Relaxed surfaces of Sc10Se9O6 (C2/m)

Miller indices refer to the conventional cell with roughly a = 6.3 Å, b = 11.0 Å, c = 13.1 Å, beta = 99.3°. A slab's termination, or an adsorbate's site, needn't be the most stable one. Unless it was free, the lattice is the bulk crystal's, which may come from another functional.

A (130) slab (24 O, 40 Sc and 36 Se atoms), relaxed in r2SCAN+rVV10 with the first 44 atoms held:
100
Lattice="10.9638 0 0 1.8351 12.8273 0 0 0 28.0683" pbc="T T F"
Sc 5.494 0.634 11.532
Sc 9.15 0.634 11.534
Sc 1.831 4.122 11.827
Sc 5.492 4.139 11.82
Sc 9.15 4.138 11.827
O 1.825 6.216 12.004
O 5.491 6.213 11.983
O 9.158 6.212 12.005
Se 5.487 11.782 12.443
Se 1.84 11.781 12.457
Se 9.157 11.78 12.47
O 3.652 4.523 12.909
O 7.319 4.521 12.93
O 10.985 4.519 12.909
Sc 3.659 6.596 13.086
Sc 7.318 6.596 13.093
Sc 10.979 6.613 13.086
Sc 3.66 10.1 13.38
Sc 7.315 10.1 13.382
Se 1.842 2.071 13.76
Se 5.504 2.07 13.774
Se 9.135 2.065 13.778
Se 1.825 8.403 14.295
Se 5.487 8.401 14.308
Se 9.158 8.407 14.29
Sc 3.669 0.372 14.689
Sc 10.977 0.373 14.687
Sc 3.67 3.877 14.982
Sc 7.314 3.86 14.982
Sc 10.975 3.877 14.975
O 10.974 5.952 15.138
O 3.677 5.95 15.159
O 7.308 5.954 15.159
Se 3.677 11.518 15.625
Se 7.324 11.519 15.612
Se 10.97 11.52 15.598
O 1.838 4.26 16.085
O 5.504 4.257 16.064
O 9.135 4.261 16.064
Sc 1.837 6.334 16.248
Sc 9.142 6.335 16.241
Sc 5.498 6.351 16.241
Sc 1.835 9.839 16.537
Sc 9.143 9.839 16.535
Se 9.234 3.053 7.249
Se 5.361 2.994 7.303
Se 1.84 2.835 7.368
Sc 10.877 1.222 8.194
Sc 3.734 1.144 8.276
Se 3.537 12.106 8.432
Sc 7.314 4.283 8.776
Sc 3.699 4.376 8.858
Sc 10.932 4.361 8.851
O 7.319 6.345 9.021
O 10.959 6.336 9.047
O 3.676 6.395 9.071
Se 7.272 12.175 9.173
Se 10.974 12.187 9.152
O 1.843 4.696 9.89
O 5.508 4.706 9.889
O 9.116 4.692 9.897
Sc 9.125 6.746 9.944
Sc 5.519 6.768 9.947
Sc 1.834 6.759 9.961
Sc 2.033 10.719 10.088
Sc 9.058 10.617 10.164
Se 3.612 2.26 10.649
Se 7.328 2.296 10.63
Se 11.013 2.256 10.633
Se 11.022 8.876 10.595
Se 7.351 8.742 11.018
Se 3.656 8.796 10.992
Se 10.942 1.731 17.05
Se 3.673 1.677 17.077
Se 3.717 8.213 17.419
Se 7.28 8.217 17.436
Se 10.965 8.176 17.439
Se 7.271 1.597 17.473
Sc 11.069 12.683 17.905
Sc 7.13 12.581 17.98
Sc 1.81 3.705 18.121
Sc 5.495 3.714 18.108
Sc 9.168 3.727 18.125
O 1.821 5.767 18.18
O 5.485 5.777 18.178
O 9.177 5.781 18.171
Se 1.892 11.125 18.895
Se 9.154 11.113 18.916
O 3.653 4.078 18.998
O 7.334 4.137 19.021
O 10.974 4.127 19.047
Sc 3.63 6.097 19.21
Sc 7.36 6.111 19.217
Sc 10.979 6.189 19.292
Se 5.627 11.194 19.636
Sc 3.595 9.329 19.792
Sc 7.416 9.251 19.875
Se 5.489 7.638 20.701
Se 9.059 7.42 20.82
Se 1.968 7.479 20.766

A (11-1) slab (12 O, 20 Sc and 18 Se atoms), relaxed in r2SCAN+rVV10:
50
Lattice="6.3315 0 0 -2.1042 13.2933 0 0 0 25.4203" pbc="T T F"
Se -1.139 10.411 7.361
Se 0.018 0.961 8.136
Sc 3.163 8.939 8.337
O 1.175 8.445 8.409
Sc -0.258 12.508 8.593
O 3.186 6.97 8.795
Se 5.5 4.64 8.953
Sc 1.189 6.571 9.014
Se 2.043 11.274 9.113
Se 3.206 1.57 9.688
Sc 0.969 2.852 9.655
Sc -0.01 9.406 9.744
O 4.236 8.97 10.064
Sc 5.204 0.018 10.388
Sc 4.256 6.894 10.501
O 0.004 7.389 10.478
Se 2.153 4.976 10.949
Se -1.078 11.802 10.937
Sc 4.263 3.514 11.236
O 1.085 9.467 11.648
Sc 3.155 9.929 11.558
Se -0.005 1.972 11.864
O 3.122 7.847 12.112
Sc 1.059 7.4 12.285
Se 5.319 5.495 12.733
Se 2.081 12.309 12.688
Sc 0.01 10.405 13.136
O 4.277 9.957 13.308
Se 3.178 2.539 13.557
O -0.017 8.337 13.772
Sc 4.245 7.876 13.862
Sc 5.241 0.997 14.184
Se 2.147 6.002 14.483
Se -1.085 12.828 14.471
O 1.065 10.416 14.943
Sc 3.144 10.91 14.92
Sc 4.3 4.493 15.033
O 3.163 8.835 15.357
Se -0.033 2.941 15.733
Sc 1.078 8.398 15.677
Sc 2.204 1.659 15.765
Se -0.974 6.53 16.307
Sc -0.121 11.233 16.406
Se 1.9 13.165 16.467
O 4.213 10.834 16.625
Sc 1.326 5.297 16.827
O -0.107 9.359 17.011
Sc 4.237 8.865 17.084
Se 3.154 3.55 17.284
Se 2.207 7.393 18.06

A (13-1) slab (24 O, 40 Sc and 36 Se atoms), relaxed in r2SCAN+rVV10 with the first 41 atoms held:
100
Lattice="10.9638 0 0 -3.6455 12.9557 0 0 0 27.4213" pbc="T T F"
O -1.806 8.988 11.505
O 1.825 8.992 11.503
O 5.491 8.984 11.484
Sc -1.813 6.934 11.838
Sc 1.831 6.917 11.842
Sc 5.492 6.932 11.831
Sc -0.003 0.139 11.893
Sc 7.305 0.139 11.891
Sc 5.494 3.463 12.404
Sc 9.15 3.463 12.406
Sc 0.015 9.64 12.456
Sc 3.659 9.624 12.46
Sc 7.318 9.625 12.467
O 0.021 7.566 12.794
O 3.652 7.57 12.793
O 7.319 7.573 12.814
Se -1.806 11.674 13.187
Se 1.825 11.67 13.192
Se 5.487 11.672 13.206
Se 0.005 2.058 13.711
Se 3.652 2.056 13.697
Se 7.322 2.06 13.724
Se 1.842 5.4 14.215
Se 5.504 5.402 14.229
Se 9.135 5.398 14.234
O 0.01 9.499 14.607
O 3.677 9.502 14.628
O 7.308 9.506 14.627
Sc 1.825 0.653 15.015
Sc 5.48 0.653 15.017
Sc 0.011 7.447 14.954
Sc 3.67 7.448 14.961
Sc 7.314 7.432 14.965
Sc 0.013 3.977 15.528
Sc 3.669 3.978 15.53
Sc -1.822 10.139 15.584
Sc 1.837 10.14 15.591
Sc 5.498 10.155 15.58
O -1.829 8.085 15.917
O 1.838 8.088 15.938
O 5.504 8.081 15.918
Se 3.71 0.829 7.207
Se 5.353 4.784 7.601
Se 9.213 4.758 7.656
Se 1.761 4.513 7.801
O -0.012 8.441 8.602
O 3.667 8.429 8.619
O 7.306 8.376 8.574
Sc 3.757 3.123 8.844
Sc 7.295 6.328 8.847
Sc -1.677 12.697 8.808
Sc -0.037 6.449 8.883
Sc 3.696 6.411 8.903
Sc 1.754 12.727 8.854
Sc -0.213 3.263 9.115
Sc -1.862 8.985 9.392
Sc 1.842 8.991 9.407
Sc 5.509 9.002 9.374
O -1.847 6.999 9.808
O 1.819 6.99 9.796
O 5.501 7 9.803
Se 7.343 11.243 9.752
Se 3.657 11.253 9.792
Se 0.024 11.186 9.941
Se 1.726 1.713 10.296
Se 5.572 1.689 10.385
Se 9.154 1.548 10.469
Se 3.629 4.784 11.063
Se 7.322 4.846 11.092
Se 0.036 4.851 11.127
Se 0.017 12.24 16.281
Se 7.32 12.241 16.272
Se 3.691 12.265 16.281
Se 1.853 2.579 16.823
Se 5.467 2.471 16.899
Se 9.242 2.408 16.998
Se 0.013 5.889 17.443
Se 3.706 5.831 17.536
Se 7.426 5.938 17.562
O -1.742 10.08 17.578
O 1.821 10.064 17.59
O 5.497 10.088 17.58
Sc -1.768 8.09 18.046
Sc 5.528 8.095 18.032
Sc 1.819 8.055 18.058
Sc 5.691 4.379 18.491
Sc 3.642 10.658 18.507
Sc 7.394 10.711 18.505
Sc 7.247 1.008 18.559
Sc 0.181 1.132 18.624
Sc 0.025 10.738 18.599
Sc 9.298 4.173 18.833
O 3.671 8.641 18.792
O 7.355 8.709 18.8
O 0.033 8.684 18.868
Se 5.516 12.501 19.604
Se 1.954 12.314 19.733
Se -1.858 12.289 19.77
Se 0.127 3.119 20.191
Se 7.164 3.179 20.158

A (100) slab (24 O, 40 Sc and 36 Se atoms), relaxed in r2SCAN+rVV10 with the first 50 atoms held:
100
Lattice="10.9678 0 0 0 12.9579 0 0 0 29.4957" pbc="T T F"
Sc 3.657 2.959 11.894
Sc 7.311 2.959 11.894
Sc 1.824 9.118 11.934
Sc 5.484 9.136 11.941
Sc 9.144 9.118 11.934
O 1.816 7.065 12.271
O 5.484 7.064 12.291
O 9.152 7.065 12.271
Se 0 11.172 12.68
Se 3.664 11.164 12.658
Se 7.304 11.164 12.658
Se 1.812 1.553 13.187
Se 5.484 1.553 13.187
Se 9.155 1.553 13.187
Se 0 4.891 13.694
Se 3.664 4.899 13.716
Se 7.304 4.899 13.716
O 1.816 8.998 14.103
O 5.484 8.999 14.082
O 9.152 8.998 14.103
Sc 1.824 6.945 14.44
Sc 5.484 6.927 14.433
Sc 9.144 6.945 14.44
Sc 3.657 0.147 14.48
Sc 7.311 0.147 14.48
Sc 1.827 3.476 15.016
Sc 9.141 3.476 15.016
Sc 3.66 9.636 15.056
Sc 7.308 9.636 15.056
Sc 0 9.654 15.063
O 0 7.582 15.413
O 3.668 7.582 15.393
O 7.3 7.582 15.393
Se 1.82 11.682 15.78
Se 5.484 11.69 15.802
Se 9.148 11.682 15.78
Se 0 2.07 16.309
Se 3.672 2.07 16.309
Se 7.296 2.07 16.309
Se 1.82 5.417 16.838
Se 5.484 5.408 16.816
Se 9.148 5.417 16.838
O 0 9.517 17.204
O 3.668 9.516 17.225
O 7.3 9.516 17.225
Sc 1.827 0.664 17.602
Sc 9.141 0.664 17.602
Sc 0 7.445 17.555
Sc 3.66 7.463 17.562
Sc 7.308 7.463 17.562
Se 0 3.04 7.091
Sc 1.664 2.518 8.905
Sc 9.303 2.518 8.905
Se 0 0.625 9.785
Se 3.572 1.092 9.894
Se 7.395 1.092 9.894
Se 1.904 4.627 10.331
Se 9.064 4.627 10.331
Se 5.484 4.457 10.54
O 0 8.479 11.109
O 3.658 8.507 11.145
O 7.31 8.507 11.145
Sc 1.901 12.738 11.423
Sc 9.067 12.738 11.423
Sc 0 6.469 11.451
Sc 3.664 6.482 11.476
Sc 7.304 6.482 11.476
Sc 1.822 10.158 18.1
Sc 5.484 10.178 18.13
Sc 9.145 10.158 18.1
Sc 3.632 3.972 18.426
Sc 7.336 3.972 18.426
O 1.76 8.046 18.463
O 9.207 8.046 18.463
O 5.484 8.105 18.458
Se 3.703 12.249 18.812
Se 7.264 12.249 18.812
Se 0 12.203 18.862
Se 1.834 2.459 19.563
Se 9.134 2.459 19.563
Se 5.484 2.659 19.877
Se 3.552 5.985 20.06
Se 7.416 5.985 20.06
O 1.838 10.065 20.128
O 5.484 10.084 20.144
O 9.13 10.065 20.128
Sc 5.484 8.026 20.564
Sc 1.92 8.083 20.577
Sc 9.048 8.083 20.577
Sc 3.519 0.937 20.844
Sc 7.448 0.937 20.844
Sc 0 10.686 21.057
Sc 3.652 10.667 21.076
Sc 7.316 10.667 21.076
O 0 8.46 21.182
O 3.68 8.698 21.417
O 7.288 8.698 21.417
Se 5.484 12.579 22.117
Se 1.901 12.319 22.224
Se 9.067 12.319 22.224
